Relaxed crystal structures

MnFeRuSn (I-4m2), relaxed in r2SCAN:
{"group": "I-4m2", "cell": {"a": 4.146, "c": 6.928}, "sites": [["Sn", "2a", 0, 0, 0], ["Mn", "2b", 0, 0, 0.5], ["Fe", "2c", 0, 0.5, 0.25], ["Ru", "2d", 0, 0.5, 0.75]]}

Mn2RuSn (Pmmn), relaxed in r2SCAN:
{"group": "Pmmn", "origin": 2, "cell": {"a": 3.842, "b": 8.114, "c": 4.017}, "sites": [["Mn", "4e", 0.25, 0.5023, 0.2324], ["Ru", "2a", 0.25, 0.25, 0.7635], ["Sn", "2b", 0.25, 0.75, 0.7256]]}

Mn2Ru2RhSn (P-3m1), relaxed in r2SCAN:
{"group": "P-3m1", "cell": {"a": 4.35, "c": 5.349}, "sites": [["Sn", "1a", 0, 0, 0], ["Mn", "2d", "1/3", "2/3", 0.3403], ["Rh", "1b", 0, 0, 0.5], ["Ru", "2d", "1/3", "2/3", 0.8259]]}

Mn3Ru3Sn2 (P-6m2), relaxed in r2SCAN:
{"group": "P-6m2", "cell": {"a": 5.786, "c": 4.295}, "sites": [["Sn", "1c", "1/3", "2/3", 0], ["Mn", "3j", 0.8471, 0.1529, 0], ["Sn", "1f", "2/3", "1/3", 0.5], ["Ru", "3k", 0.1626, 0.8374, 0.5]]}

MnFeRu4Sn2 (P4/mmm), relaxed in r2SCAN:
{"group": "P4/mmm", "cell": {"a": 4.38, "c": 6.201}, "sites": [["Mn", "1a", 0, 0, 0], ["Fe", "1d", 0.5, 0.5, 0.5], ["Sn", "1c", 0.5, 0.5, 0], ["Sn", "1b", 0, 0, 0.5], ["Ru", "4i", 0, 0.5, 0.2525]]}

Mn3Ru3Sn2Ge (P-62m), relaxed in r2SCAN:
{"group": "P-62m", "cell": {"a": 7.144, "c": 3.249}, "sites": [["Ru", "3f", 0.2579, 0, 0], ["Mn", "3g", 0.6277, 0, 0.5], ["Sn", "2c", "1/3", "2/3", 0], ["Ge", "1b", 0, 0, 0.5]]}

MnFeRu4SnSb (P4/mmm), relaxed in r2SCAN:
{"group": "P4/mmm", "cell": {"a": 4.381, "c": 6.186}, "sites": [["Mn", "1a", 0, 0, 0], ["Fe", "1d", 0.5, 0.5, 0.5], ["Sb", "1c", 0.5, 0.5, 0], ["Sn", "1b", 0, 0, 0.5], ["Ru", "4i", 0, 0.5, 0.2497]]}
